Relaxed surfaces of RbAl6Si2F27 (P63/mmc)

Miller indices refer to the conventional cell with roughly a = 6.8 Å, c = 27.2 Å. A slab's termination, or an adsorbate's site, needn't be the most stable one. Unless it was free, the lattice is the bulk crystal's, which may come from another functional.

A (0001) slab (24 Al, 108 F, 4 Rb and 8 Si atoms), relaxed in r2SCAN:
144
Lattice="6.7999 0 0 0 11.7777 0 0 0 42.8571" pbc="T T F"
Rb 0 11.775 8.415
F 3.4 3.339 9.239
F 2.19 1.23 9.269
F 4.61 1.23 9.269
F 1.226 7.188 9.254
F 5.574 7.188 9.254
F 0 9.295 9.28
Si 0 7.84 10.042
Si 3.4 1.982 10.075
F 3.4 0.566 11.208
F 2.18 2.657 11.198
F 4.619 2.657 11.198
F 0 6.456 11.203
F 1.209 8.572 11.212
F 5.591 8.572 11.212
F 0 2.467 12.593
F 1.26 4.654 12.598
F 5.54 4.654 12.598
F 3.4 8.371 12.605
F 2.136 10.556 12.6
F 4.664 10.556 12.6
Al 3.4 0.009 12.946
Al 1.703 2.951 12.938
Al 5.097 2.951 12.938
Al 0 5.904 12.922
Al 1.693 8.832 12.929
Al 5.107 8.832 12.929
F 2.115 1.229 13.261
F 4.684 1.229 13.261
F 3.4 3.449 13.254
F 1.285 7.114 13.265
F 5.515 7.114 13.265
F 0 9.344 13.273
F 1.342 3.152 14.688
F 5.458 3.152 14.688
F 0 5.479 14.68
F 2.057 9.049 14.685
F 4.743 9.049 14.685
F 3.4 11.373 14.693
F 2.115 1.226 16.115
F 4.684 1.226 16.115
F 3.4 3.45 16.11
F 1.285 7.116 16.105
F 5.515 7.116 16.105
F 0 9.342 16.111
Al 3.4 0.011 16.449
Al 1.705 2.947 16.444
Al 5.095 2.947 16.444
Al 0 5.901 16.431
Al 1.695 8.835 16.436
Al 5.105 8.835 16.436
F 0 2.473 16.777
F 1.262 4.66 16.771
F 5.538 4.66 16.771
F 3.4 8.363 16.772
F 2.138 10.549 16.778
F 4.662 10.549 16.778
F 3.4 0.568 18.174
F 2.187 2.671 18.171
F 4.613 2.671 18.171
F 0 6.454 18.161
F 1.214 8.555 18.165
F 5.586 8.555 18.165
Si 3.4 1.971 19.32
Si 0 7.852 19.31
F 2.178 1.267 20.113
F 4.621 1.267 20.113
F 3.4 3.382 20.111
F 1.221 7.146 20.102
F 5.579 7.146 20.102
F 0 9.261 20.105
Rb 3.4 5.896 21.429
Rb 0 11.771 21.428
F 0 2.506 22.746
F 1.222 4.622 22.744
F 5.578 4.622 22.744
F 3.4 8.405 22.752
F 2.179 10.52 22.755
F 4.621 10.52 22.755
Si 0 3.917 23.537
Si 3.4 9.814 23.548
F 1.213 3.218 24.686
F 5.587 3.218 24.686
F 0 5.321 24.683
F 2.186 9.112 24.692
F 4.614 9.112 24.692
F 3.4 11.213 24.696
F 2.138 1.229 26.086
F 4.662 1.229 26.086
F 3.4 3.415 26.08
F 1.262 7.118 26.079
F 5.538 7.118 26.079
F 0 9.304 26.085
Al 1.695 2.942 26.413
Al 5.105 2.942 26.413
Al 0 5.878 26.409
Al 1.705 8.831 26.421
Al 5.095 8.831 26.421
Al 3.4 11.766 26.426
F 0 2.439 26.747
F 1.285 4.662 26.742
F 5.515 4.662 26.742
F 3.4 8.324 26.747
F 2.115 10.551 26.752
F 4.685 10.551 26.752
F 3.4 0.41 28.177
F 2.058 2.736 28.169
F 4.742 2.736 28.169
F 0 6.293 28.164
F 1.343 8.617 28.172
F 5.457 8.617 28.172
F 0 2.44 29.604
F 1.284 4.66 29.596
F 5.515 4.66 29.596
F 3.4 8.322 29.584
F 2.115 10.553 29.592
F 4.685 10.553 29.592
Al 1.697 2.937 29.919
Al 5.103 2.937 29.919
Al 0 5.88 29.911
Al 1.707 8.835 29.928
Al 5.093 8.835 29.928
Al 3.4 11.763 29.935
F 2.14 1.234 30.259
F 4.66 1.234 30.259
F 3.4 3.422 30.264
F 1.264 7.111 30.257
F 5.535 7.111 30.257
F 0 9.296 30.253
F 0 5.323 31.649
F 2.191 9.094 31.645
F 4.609 9.094 31.645
F 1.219 3.232 31.659
F 5.58 3.232 31.659
F 3.4 11.211 31.654
Si 0 3.907 32.782
Si 3.4 9.826 32.815
F 0 2.55 33.618
F 1.21 4.659 33.588
F 5.589 4.659 33.588
F 3.4 8.372 33.577
F 2.174 10.479 33.603
F 4.626 10.479 33.603
Rb 3.4 5.892 34.442

A (10-11) slab (48 Al, 216 F, 8 Rb and 16 Si atoms), relaxed in r2SCAN with the first 102 atoms held:
288
Lattice="13.5998 0 0 3.3999 27.5928 0 0 0 27.4064" pbc="T T F"
F 2.179 11.613 11.775
F 4.621 11.613 11.775
F 8.979 11.613 11.775
F 11.421 11.613 11.775
Al 1.705 4.243 11.888
Al 5.095 4.243 11.888
Al 8.505 4.243 11.888
Al 11.895 4.243 11.888
Al 3.4 18.041 11.885
Al 10.2 18.041 11.885
F 6.8 8.097 12.245
F 13.6 8.097 12.245
F 4.621 25.318 12.193
F 8.979 25.318 12.193
F 11.421 25.318 12.193
F 15.779 25.318 12.193
Si 3.4 10.687 12.294
Si 10.2 10.687 12.294
F 3.4 4.458 12.451
F 10.2 4.458 12.451
F 1.342 5.912 12.467
F 5.457 5.912 12.467
F 8.142 5.912 12.467
F 12.257 5.912 12.467
F 3.4 23.273 12.459
F 10.2 23.273 12.459
Al 1.705 7.669 12.636
Al 5.095 7.669 12.636
Al 8.505 7.669 12.636
Al 11.895 7.669 12.636
Al 3.4 21.466 12.633
Al 10.2 21.466 12.633
F 2.186 9.417 12.734
F 4.614 9.417 12.734
F 8.986 9.417 12.734
F 11.414 9.417 12.734
F 3.4 19.664 12.668
F 10.2 19.664 12.668
F 4.662 17.449 13.025
F 8.937 17.449 13.025
F 11.462 17.449 13.025
F 15.737 17.449 13.025
F 3.4 7.239 13.059
F 10.2 7.239 13.059
F 1.262 3.551 13.49
F 5.537 3.551 13.49
F 8.062 3.551 13.49
F 12.337 3.551 13.49
F 6.8 13.918 13.566
F 13.6 13.918 13.566
Rb 6.8 26.336 13.703
Rb 13.6 26.336 13.703
F 3.4 11.161 13.841
F 10.2 11.161 13.841
F 4.662 21.528 13.916
F 8.937 21.528 13.916
F 11.462 21.528 13.916
F 15.737 21.528 13.916
F 6.8 17.84 14.348
F 13.6 17.84 14.348
F 1.262 7.63 14.381
F 5.537 7.63 14.381
F 8.062 7.63 14.381
F 12.337 7.63 14.381
F 6.8 5.415 14.738
F 13.6 5.415 14.738
F 5.586 15.662 14.673
F 8.014 15.662 14.673
F 12.386 15.662 14.673
F 14.813 15.662 14.673
Al 6.8 3.613 14.773
Al 13.6 3.613 14.773
Al 5.105 17.41 14.77
Al 8.495 17.41 14.77
Al 11.905 17.41 14.77
Al 15.295 17.41 14.77
F 6.8 1.806 14.947
F 13.6 1.806 14.947
F 4.742 19.168 14.94
F 8.857 19.168 14.94
F 11.542 19.168 14.94
F 15.657 19.168 14.94
F 6.8 20.621 14.955
F 13.6 20.621 14.955
Si 6.8 14.392 15.112
Si 13.6 14.392 15.112
F 3.4 16.983 15.161
F 10.2 16.983 15.161
F 4.621 27.354 15.213
F 8.979 27.354 15.213
F 11.421 27.354 15.213
F 15.779 27.354 15.213
Al 6.8 7.039 15.522
Al 13.6 7.039 15.522
Al 5.105 20.836 15.519
Al 8.495 20.836 15.519
Al 11.905 20.836 15.519
Al 15.295 20.836 15.519
F 5.579 13.467 15.632
F 8.021 13.467 15.632
F 12.379 13.467 15.632
F 14.821 13.467 15.632
F 3.377 4.781 7.425
F 10.225 4.781 7.425
Rb 3.4 24.834 7.559
F 8.143 22.691 8.121
F 12.302 22.794 8.146
F 15.174 22.822 8.14
F 8.768 17.127 8.238
F 15.568 17.194 8.167
F 5.291 22.899 8.177
F 3.389 9.131 8.407
F 10.196 9.131 8.407
F 3.565 19.01 8.483
F 10.365 18.965 8.477
F 5.28 14.575 8.828
F 12.107 14.563 8.858
Al 8.59 18.62 8.944
Al 15.38 18.653 8.937
F 8.212 20.263 8.936
F 15.006 20.313 8.912
F 3.403 6.665 9.033
F 10.198 6.665 9.033
F 4.693 16.85 9.034
F 11.524 16.833 9.049
F 6.739 18.244 8.983
F 13.556 18.256 9.018
Al 3.396 4.815 9.066
Al 10.204 4.815 9.066
F 5.559 20.442 9.054
F 12.347 20.419 9.076
Al 5.128 18.817 9.182
Al 11.925 18.804 9.191
F 3.39 3.045 9.256
F 10.21 3.045 9.256
F 3.445 21.686 9.324
F 10.239 21.741 9.25
F 2.162 0.984 9.532
F 4.619 0.985 9.531
F 8.981 0.985 9.531
F 11.439 0.984 9.532
Al 8.547 22.177 9.647
F 3.06 14.607 9.675
F 9.891 14.576 9.706
Al 15.334 22.133 9.672
Al 5.145 22.191 9.704
Al 11.925 22.227 9.663
Al 3.399 8.239 9.788
Al 10.199 8.239 9.789
Si 4.39 15.436 9.853
Si 11.211 15.426 9.878
F 3.399 25.758 10.124
F 10.199 25.792 10.123
F 2.072 4.96 10.238
F 4.723 4.955 10.234
F 8.877 4.955 10.234
F 11.528 4.96 10.237
Si 3.396 1.584 10.345
Si 10.204 1.584 10.345
F 6.834 22.222 10.27
F 13.656 22.21 10.253
F 9.013 23.719 10.417
F 11.432 23.743 10.439
F 15.822 23.708 10.43
F 4.623 23.735 10.454
F 3.397 9.866 10.746
F 10.197 9.866 10.747
F 8.945 18.478 10.665
F 15.751 18.507 10.653
Rb 6.897 12.909 10.815
Rb 13.69 12.892 10.815
F 4.771 18.612 10.845
F 2.061 7.772 10.852
F 4.737 7.774 10.851
F 8.861 7.773 10.852
F 11.538 7.774 10.851
F 11.57 18.598 10.853
F 3.43 16.472 10.977
F 10.243 16.459 10.983
F 5.354 15.203 11.101
F 12.177 15.203 11.128
F 2.161 2.648 11.272
F 4.622 2.648 11.272
F 8.977 2.648 11.273
F 11.438 2.648 11.271
F 8.929 21.336 11.309
F 15.719 21.334 11.335
F 11.506 21.377 11.341
Si 10.201 24.737 11.31
F 6.8 4.083 11.356
F 13.6 4.084 11.36
F 4.719 21.376 11.368
Si 3.401 24.701 11.351
F 3.385 0.619 11.635
F 10.215 0.619 11.636
F 6.785 24.461 15.771
F 13.615 24.461 15.771
F 12.28 3.703 16.038
F 3.4 20.995 16.047
Si 6.798 0.342 16.096
Si 13.599 0.377 16.055
F 1.279 3.746 16.072
F 5.493 3.702 16.065
F 8.07 3.744 16.098
F 10.2 20.996 16.051
F 5.562 22.431 16.136
F 8.022 22.431 16.133
F 12.377 22.431 16.134
F 14.838 22.431 16.135
F 4.826 9.885 16.278
F 11.638 9.873 16.303
F 6.754 8.622 16.421
F 13.566 8.609 16.428
F 5.428 6.482 16.552
F 12.228 6.467 16.56
Rb 3.309 12.189 16.59
Rb 10.103 12.171 16.585
F 5.462 17.305 16.555
F 8.138 17.306 16.555
F 12.262 17.305 16.555
F 14.939 17.307 16.555
F 8.053 6.604 16.745
F 6.803 15.213 16.66
F 13.603 15.213 16.66
F 1.246 6.577 16.758
F 5.567 1.336 16.968
F 12.376 1.343 16.952
F 1.177 1.371 16.976
F 7.986 1.36 16.99
F 10.164 2.856 17.136
Si 6.796 23.496 17.061
Si 13.603 23.495 17.061
F 3.342 2.868 17.153
F 5.472 20.119 17.169
F 8.122 20.124 17.172
F 12.277 20.124 17.172
F 14.927 20.119 17.169
F 3.401 26.913 17.282
F 10.2 26.879 17.284
Si 5.788 9.656 17.528
Si 12.602 9.642 17.552
Al 6.801 16.84 17.618
Al 13.601 16.84 17.618
Al 1.665 2.944 17.735
Al 5.074 2.851 17.742
Al 11.854 2.886 17.702
F 7.112 10.499 17.707
F 13.931 10.475 17.731
Al 8.451 2.902 17.759
F 5.562 24.096 17.874
F 8.019 24.094 17.875
F 12.381 24.094 17.876
F 14.838 24.096 17.874
F 13.553 3.393 18.082
F 6.759 3.338 18.156
Al 5.071 6.275 18.213
Al 11.868 6.26 18.222
F 6.79 22.034 18.151
F 13.61 22.034 18.151
F 4.651 4.66 18.328
Al 6.795 20.265 18.341
Al 13.604 20.264 18.341
F 11.437 4.636 18.352
F 3.44 6.824 18.383
F 10.259 6.836 18.417
F 5.472 8.248 18.355
F 12.306 8.229 18.372
F 6.802 18.414 18.373
F 13.596 18.414 18.373
F 1.993 4.764 18.496
F 8.786 4.816 18.473
Al 1.616 6.423 18.474
Al 8.407 6.458 18.466
F 4.893 10.52 18.548
F 11.71 10.501 18.575
F 6.63 6.115 18.929
F 13.431 6.067 18.923
F 6.803 15.949 18.999
F 13.612 15.949 18.999
F 11.708 2.179 19.23
F 8.234 7.945 19.186
F 1.823 2.256 19.267
F 4.696 2.286 19.26
F 8.856 2.388 19.286
F 1.433 7.875 19.256
Rb 13.596 0.239 19.843
F 6.776 20.298 19.981
F 13.624 20.298 19.982

A (11-22) slab (48 Al, 216 F, 8 Rb and 16 Si atoms), relaxed in r2SCAN with the first 110 atoms held:
288
Lattice="11.7777 0 0 0 27.8015 0 0 0 29.0867" pbc="T T F"
F 4.668 3.177 12.144
F 1.221 17.078 12.144
Si 3.926 9.36 12.379
Si 1.963 23.26 12.379
F 9.114 0.961 12.515
Al 2.947 2.757 12.461
Al 8.836 2.754 12.471
F 8.627 4.543 12.548
F 8.553 14.862 12.515
Al 2.941 16.658 12.461
Al 8.83 16.655 12.471
F 9.04 18.444 12.548
F 2.516 10.129 12.573
F 3.373 24.03 12.573
F 1.234 2.325 12.809
F 4.668 5.937 12.84
F 4.655 16.225 12.809
F 1.221 19.838 12.84
F 10.556 2.974 12.95
Rb 0 11.406 12.895
F 7.11 16.875 12.95
Rb 5.889 25.307 12.895
F 7.123 6.587 12.981
F 10.544 20.487 12.981
F 2.738 4.368 13.242
F 9.262 12.683 13.217
F 3.151 18.269 13.242
F 8.405 26.584 13.217
Al 2.947 6.157 13.319
Al 8.836 6.154 13.329
F 3.225 7.95 13.275
Al 2.941 20.058 13.319
Al 8.83 20.055 13.329
F 2.664 21.851 13.275
Si 7.852 13.452 13.411
Si 9.815 27.353 13.411
F 10.556 5.734 13.646
F 7.11 19.635 13.646
F 11.216 0.664 13.692
F 6.45 14.565 13.692
F 1.234 6.373 13.83
F 4.631 9.83 13.757
F 4.655 20.273 13.83
F 1.258 23.731 13.757
F 3.421 2.016 14.033
F 2.468 15.916 14.033
Al 11.772 2.34 14.115
Al 5.895 16.241 14.115
F 8.332 2.66 14.195
F 9.114 7.713 14.218
F 9.335 16.561 14.195
F 8.553 21.613 14.218
F 7.147 12.385 14.401
F 10.52 26.285 14.401
F 0.413 4.04 14.543
F 5.476 17.941 14.543
F 10.52 9.596 14.686
F 7.147 23.497 14.686
F 9.114 0.367 14.869
F 8.332 5.42 14.891
F 8.553 14.268 14.869
F 9.335 19.321 14.891
Al 11.772 5.74 14.972
Al 5.895 19.64 14.972
F 3.421 6.064 15.054
F 2.468 19.965 15.054
F 1.234 1.707 15.257
F 1.258 12.15 15.33
F 4.655 15.608 15.257
F 4.631 26.051 15.33
F 10.556 2.346 15.441
F 11.216 7.416 15.395
F 7.11 16.246 15.441
F 6.45 21.316 15.395
Si 9.815 8.528 15.675
Si 7.852 22.429 15.675
F 3.225 0.129 15.812
Al 2.947 1.923 15.768
Al 8.836 1.925 15.758
F 2.738 3.711 15.845
F 2.664 14.03 15.812
Al 2.941 15.824 15.768
Al 8.83 15.826 15.758
F 3.151 17.612 15.845
F 8.405 9.297 15.87
F 9.262 23.198 15.87
F 7.123 1.493 16.105
F 10.556 5.106 16.137
F 10.544 15.394 16.105
F 7.11 19.006 16.137
F 4.668 2.142 16.246
Rb 5.889 10.574 16.192
F 1.221 16.043 16.246
Rb 0 24.475 16.192
F 1.234 5.755 16.278
F 4.655 19.656 16.278
F 8.627 3.537 16.538
F 3.373 11.852 16.514
F 9.04 17.437 16.538
F 2.516 25.752 16.514
Al 2.947 5.323 16.626
Al 8.836 5.325 16.615
F 9.114 7.119 16.572
Al 2.941 19.223 16.626
Al 8.83 19.226 16.615
F 8.553 21.02 16.572
Si 1.963 12.621 16.708
Si 3.926 26.521 16.708
F 4.668 4.902 16.943
F 1.221 18.803 16.943
F 11.577 6.806 7.342
F 10.456 13.64 7.612
F 6.098 21.899 7.575
F 8.075 17.564 7.824
F 1.964 3.422 7.907
F 3.814 17.194 7.862
F 9.516 3.128 7.952
F 7.582 24.348 8.118
F 3.147 7.806 8.528
F 2.449 21.666 8.511
F 9.301 26.056 8.707
F 8.384 12.608 8.769
F 4.637 27.674 8.798
Al 11.402 6.915 8.943
Si 9.925 12.939 8.886
F 1.168 13.687 8.903
F 8.79 15.255 8.861
F 10.595 11.511 8.963
F 8.549 21.785 8.952
F 8.257 5.324 9.15
Al 8.877 16.933 9.109
Al 8.671 2.447 9.166
Al 2.917 3.587 9.233
Al 2.948 17.487 9.221
Al 6.245 21.783 9.196
F 8.58 0.812 9.269
F 3.269 1.79 9.286
F 2.666 5.38 9.289
F 9.84 7.803 9.283
F 2.588 15.608 9.33
F 3.178 19.239 9.256
Si 8.254 25.052 9.324
F 7.046 3.038 9.432
F 10.622 16.972 9.435
F 4.644 3.818 9.595
F 1.228 17.66 9.588
Rb 5.72 12.383 9.718
F 9.101 18.891 9.683
Rb 0.18 26.061 9.71
F 6.957 20.289 9.828
F 4.656 21.348 9.796
F 10.627 5.698 9.887
F 0.965 7.39 9.86
Al 2.907 20.924 9.93
Al 2.957 7.023 9.977
F 3.321 13.441 10.025
Al 8.771 20.526 10.045
F 2.494 27.425 9.957
Si 3.929 0.361 10.139
Al 8.861 6.529 10.085
Si 1.917 14.254 10.206
F 6.58 23.061 10.237
F 7.232 25.845 10.197
F 4.699 6.587 10.326
F 10.227 13.581 10.277
F 9.132 24.144 10.252
F 1.198 20.418 10.359
F 5.336 1.481 10.454
F 7.258 7.196 10.536
F 0.538 15.363 10.503
F 10.473 20.946 10.486
F 9.338 2.911 10.733
Al 5.857 3.157 10.79
F 8.259 16.796 10.775
Al 0.011 17.061 10.799
F 2.356 3.486 10.901
F 3.525 17.335 10.885
F 3.236 8.558 10.965
F 2.6 22.464 10.968
F 6.322 4.872 11.194
F 4.588 27.117 11.181
F 1.257 13.213 11.278
F 11.361 18.728 11.25
F 4.652 10.44 11.408
F 1.231 24.363 11.435
F 3.21 1.21 11.601
F 2.465 6.28 11.582
F 3.396 20.156 11.585
Al 5.877 6.573 11.654
F 9.36 6.829 11.74
F 2.673 15.076 11.652
Al 0.008 20.466 11.653
F 8.366 20.77 11.76
F 7.143 2.565 11.915
F 10.511 16.433 11.925
F 7.15 12.963 12.034
F 10.514 26.884 12.024
F 5.364 8.249 12.094
F 0.508 22.149 12.098
F 0.525 13.732 16.993
F 5.381 27.633 16.988
F 10.516 9.017 17.052
F 7.153 22.898 17.062
F 7.155 5.547 17.162
F 10.523 19.415 17.171
F 9.301 1.21 17.326
F 8.307 15.151 17.346
Al 5.881 1.515 17.434
F 3.216 6.904 17.434
Al 0.011 15.407 17.432
F 2.493 1.824 17.502
F 3.424 15.7 17.505
F 2.679 20.771 17.485
F 1.237 11.541 17.679
F 4.658 25.418 17.652
F 6.306 3.252 17.836
F 4.632 8.767 17.808
F 11.344 17.109 17.892
F 1.301 22.665 17.906
F 2.653 13.422 18.122
F 3.289 27.318 18.119
F 2.363 4.645 18.201
F 3.533 18.495 18.186
Al 5.878 4.919 18.288
F 9.408 5.184 18.312
Al 0.032 18.824 18.296
F 8.328 19.069 18.354
F 7.193 1.035 18.601
F 5.351 6.618 18.583
F 10.409 14.785 18.551
F 0.553 20.5 18.633
F 4.691 1.563 18.727
F 7.439 8.399 18.809
F 1.19 15.394 18.761
F 8.535 25.638 18.835
Si 3.972 7.727 18.881
Si 1.96 21.619 18.948
F 10.435 23.937 18.889
F 11.087 26.721 18.85
Al 8.896 1.455 19.042
Al 8.805 15.452 19.001
F 2.568 8.539 19.062
Al 2.932 14.957 19.11
F 3.395 22.357 19.13
Al 2.982 1.057 19.156
F 4.924 14.59 19.227
F 7.04 16.282 19.2
F 1.233 0.632 19.29
F 10.71 1.691 19.258
F 8.566 3.089 19.403
Rb 0.169 9.597 19.369
Rb 5.709 23.721 19.377
F 4.661 4.32 19.499
F 1.245 18.162 19.491
F 7.045 5.008 19.652
F 10.621 18.943 19.655
F 2.711 2.741 19.831
F 3.301 6.372 19.757
F 7.826 14.178 19.804
F 3.223 16.601 19.798
F 2.62 20.191 19.801
F 9.086 21.168 19.817
Si 9.412 24.73 19.762
Al 11.422 0.197 19.891
Al 2.941 4.493 19.865
F 9.41 16.656 19.937
Al 2.972 18.394 19.854
Al 8.996 19.533 19.92
Al 8.789 5.048 19.977
F 9.118 0.196 20.135
F 7.072 10.469 20.124
Al 6.265 15.066 20.144
F 8.876 6.725 20.226
F 4.721 8.293 20.184
Si 7.742 9.042 20.201
F 9.282 9.373 20.318
F 1.252 22.108 20.288
F 8.365 23.726 20.38
F 3.44 0.315 20.576
F 2.742 14.174 20.559
F 10.085 25.434 20.969
F 8.15 18.853 21.135
F 2.075 4.786 21.225
F 3.925 18.558 21.18
F 9.592 4.416 21.263
F 11.568 0.081 21.512
F 7.211 8.34 21.474
F 6.09 15.175 21.744

A (11-22) slab (48 Al, 216 F, 8 Rb and 16 Si atoms), relaxed in r2SCAN with the first 110 atoms held:
288
Lattice="11.7777 0 0 0 27.8015 0 0 0 28.9444" pbc="T T F"
F 4.668 3.177 12.144
F 5.327 8.247 12.098
F 1.221 17.078 12.144
F 0.561 22.148 12.098
Si 3.926 9.36 12.379
Si 1.963 23.26 12.379
F 9.114 0.961 12.515
Al 2.947 2.757 12.461
Al 8.836 2.754 12.471
F 8.627 4.543 12.548
F 8.553 14.862 12.515
Al 2.941 16.658 12.461
Al 8.83 16.655 12.471
F 9.04 18.444 12.548
F 2.516 10.129 12.573
F 3.373 24.03 12.573
F 1.234 2.325 12.809
F 4.668 5.937 12.84
F 4.655 16.225 12.809
F 1.221 19.838 12.84
F 10.556 2.974 12.95
Rb 0 11.406 12.895
F 7.11 16.875 12.95
Rb 5.889 25.307 12.895
F 7.123 6.587 12.981
F 10.544 20.487 12.981
F 2.738 4.368 13.242
F 9.262 12.683 13.217
F 3.151 18.269 13.242
F 8.405 26.584 13.217
Al 2.947 6.157 13.319
Al 8.836 6.154 13.329
F 3.225 7.95 13.275
Al 2.941 20.058 13.319
Al 8.83 20.055 13.329
F 2.664 21.851 13.275
Si 7.852 13.452 13.411
Si 9.815 27.353 13.411
F 10.556 5.734 13.646
F 7.11 19.635 13.646
F 11.216 0.664 13.692
F 6.45 14.565 13.692
F 1.234 6.373 13.83
F 4.631 9.83 13.757
F 4.655 20.273 13.83
F 1.258 23.731 13.757
F 3.421 2.016 14.033
F 2.468 15.916 14.033
Al 11.772 2.34 14.115
Al 5.895 16.241 14.115
F 8.332 2.66 14.195
F 9.114 7.713 14.218
F 9.335 16.561 14.195
F 8.553 21.613 14.218
F 7.147 12.385 14.401
F 10.52 26.285 14.401
F 0.413 4.04 14.543
F 5.476 17.941 14.543
F 10.52 9.596 14.686
F 7.147 23.497 14.686
F 9.114 0.367 14.869
F 8.332 5.42 14.891
F 8.553 14.268 14.869
F 9.335 19.321 14.891
Al 11.772 5.74 14.972
Al 5.895 19.64 14.972
F 3.421 6.064 15.054
F 2.468 19.965 15.054
F 1.234 1.707 15.257
F 1.258 12.15 15.33
F 4.655 15.608 15.257
F 4.631 26.051 15.33
F 10.556 2.346 15.441
F 11.216 7.416 15.395
F 7.11 16.246 15.441
F 6.45 21.316 15.395
Si 9.815 8.528 15.675
Si 7.852 22.429 15.675
F 3.225 0.129 15.812
Al 2.947 1.923 15.768
Al 8.836 1.925 15.758
F 2.738 3.711 15.845
F 2.664 14.03 15.812
Al 2.941 15.824 15.768
Al 8.83 15.826 15.758
F 3.151 17.612 15.845
F 8.405 9.297 15.87
F 9.262 23.198 15.87
F 7.123 1.493 16.105
F 10.556 5.106 16.137
F 10.544 15.394 16.105
F 7.11 19.006 16.137
F 4.668 2.142 16.246
Rb 5.889 10.574 16.192
F 1.221 16.043 16.246
Rb 0 24.475 16.192
F 1.234 5.755 16.278
F 4.655 19.656 16.278
F 8.627 3.537 16.538
F 3.373 11.852 16.514
F 9.04 17.437 16.538
F 2.516 25.752 16.514
Al 2.947 5.323 16.626
Al 8.836 5.325 16.615
F 9.114 7.119 16.572
Al 2.941 19.223 16.626
Al 8.83 19.226 16.615
F 8.553 21.02 16.572
Si 1.963 12.621 16.708
Si 3.926 26.521 16.708
F 2.175 3.376 7.782
F 3.714 17.276 7.782
F 9.49 3.039 7.935
F 8.176 16.94 7.935
F 8.647 11.1 8.093
F 9.02 25 8.093
F 3.309 7.89 8.557
F 11.77 9.392 8.634
F 2.58 21.79 8.557
F 5.896 23.292 8.634
F 1.233 13.715 8.831
F 4.655 27.615 8.831
Rb 2.66 10.711 8.926
Rb 3.229 24.612 8.926
Al 8.652 2.399 9.172
Al 2.943 3.593 9.211
F 7.179 12.807 9.245
Al 9.014 16.3 9.172
Al 2.946 17.493 9.211
F 10.488 26.708 9.245
F 8.374 0.784 9.264
F 3.265 1.739 9.324
F 2.694 5.369 9.251
F 8.467 5.486 9.315
F 9.292 14.685 9.264
F 2.624 15.64 9.324
F 3.195 19.27 9.251
F 9.2 19.387 9.315
F 7.074 3.108 9.455
Si 8.116 11.586 9.479
F 10.592 17.009 9.455
Si 9.551 25.487 9.479
F 4.66 3.794 9.587
F 9.377 8.518 9.621
F 1.229 17.694 9.587
F 8.29 22.419 9.621
F 10.687 6.659 9.727
F 6.98 20.56 9.727
Al 11.374 8.296 9.824
Al 6.292 22.197 9.824
F 1.189 7.482 9.884
F 4.7 21.382 9.884
Al 2.926 7.018 9.954
F 3.321 13.424 10.012
Al 2.963 20.919 9.954
F 2.568 27.325 10.012
Al 8.883 6.905 10.056
F 7.289 10.435 10.138
Al 8.783 20.806 10.056
F 10.377 24.336 10.138
Si 3.944 0.359 10.168
Si 1.945 14.26 10.168
F 4.668 6.563 10.336
F 1.221 20.464 10.336
F 9.342 11.913 10.394
F 8.325 25.814 10.394
F 5.349 1.486 10.451
F 0.54 15.387 10.451
F 7.173 7.269 10.551
F 10.493 21.17 10.551
F 9.343 2.835 10.739
F 8.324 16.736 10.739
Al 5.873 3.179 10.789
Al 0.016 17.08 10.789
F 2.373 3.464 10.886
F 3.515 17.364 10.886
F 3.226 8.557 10.977
F 2.663 22.458 10.977
F 6.313 4.874 11.21
F 1.226 13.224 11.209
F 11.354 18.775 11.21
F 4.663 27.124 11.209
F 11.36 8.979 11.356
F 4.597 10.445 11.394
F 6.306 22.88 11.356
F 1.292 24.346 11.394
F 3.23 1.185 11.645
F 2.486 6.238 11.597
Al 5.88 6.592 11.628
F 2.659 15.086 11.645
F 3.403 20.139 11.597
Al 0.009 20.493 11.628
F 9.315 6.85 11.778
F 8.352 20.75 11.778
F 7.137 2.561 11.942
F 10.53 16.461 11.942
F 7.15 12.973 12.057
F 10.517 26.873 12.057
F 4.635 4.842 17.039
F 0.522 13.733 17.013
F 1.254 18.742 17.039
F 5.367 27.634 17.013
F 10.505 8.999 17.073
F 7.162 22.899 17.073
F 7.146 5.515 17.195
F 10.52 19.416 17.195
F 9.365 1.259 17.354
Al 5.879 1.51 17.422
F 8.302 15.16 17.354
Al 0.01 15.41 17.422
F 2.468 1.811 17.516
F 3.216 6.882 17.484
F 3.421 15.712 17.516
F 2.673 20.782 17.484
F 1.244 11.55 17.697
F 4.645 25.45 17.697
F 6.333 3.215 17.924
F 4.565 8.788 17.879
F 11.333 17.116 17.924
F 1.324 22.688 17.879
F 2.656 13.429 18.132
F 3.232 27.33 18.132
F 2.35 4.626 18.214
F 3.539 18.527 18.214
Al 5.873 4.922 18.328
Al 0.016 18.822 18.328
F 9.354 5.184 18.365
F 8.313 19.085 18.365
F 7.261 0.909 18.574
F 5.345 6.622 18.617
F 10.406 14.81 18.574
F 0.544 20.523 18.617
F 4.704 1.509 18.763
F 7.211 9.147 18.833
F 1.184 15.409 18.763
F 10.456 23.048 18.833
Si 3.929 7.721 18.92
Si 1.959 21.622 18.92
Al 8.862 1.586 18.989
Al 8.805 15.487 18.989
Al 2.965 1.063 19.105
F 2.498 8.469 19.134
Al 2.924 14.964 19.105
F 3.391 22.369 19.134
F 0.968 0.689 19.242
F 10.644 2.396 19.207
F 4.921 14.59 19.242
F 7.023 16.297 19.207
Rb 0.118 9.679 19.284
Rb 5.771 23.58 19.284
F 4.679 4.29 19.561
F 1.21 18.191 19.561
F 7.07 5.134 19.689
F 10.596 19.034 19.689
F 9.814 0.313 19.826
F 2.677 2.718 19.805
F 3.296 6.32 19.805
F 7.853 14.213 19.826
F 3.212 16.618 19.805
F 2.593 20.221 19.805
F 8.276 2.853 19.863
Al 2.94 4.498 19.865
F 9.39 16.754 19.863
Al 2.949 18.399 19.865
Al 8.736 5.583 19.955
F 8.793 7.242 19.963
Al 8.93 19.484 19.955
F 8.874 21.143 19.963
Al 11.399 1.165 20.144
Al 6.268 15.066 20.144
F 4.664 8.259 20.244
Si 7.597 9.74 20.222
F 9.147 10.025 20.25
F 1.225 22.16 20.244
Si 10.07 23.641 20.222
F 8.52 23.926 20.25
F 6.907 11.148 20.311
F 10.76 25.049 20.311
F 3.156 0.301 20.568
F 2.733 14.202 20.568
F 2.03 4.693 21.218
F 9.555 4.881 21.177
F 3.859 18.593 21.218
F 8.112 18.781 21.177
F 7.188 8.898 21.456
F 10.478 22.798 21.456
F 11.567 1.274 21.748
F 6.1 15.174 21.748
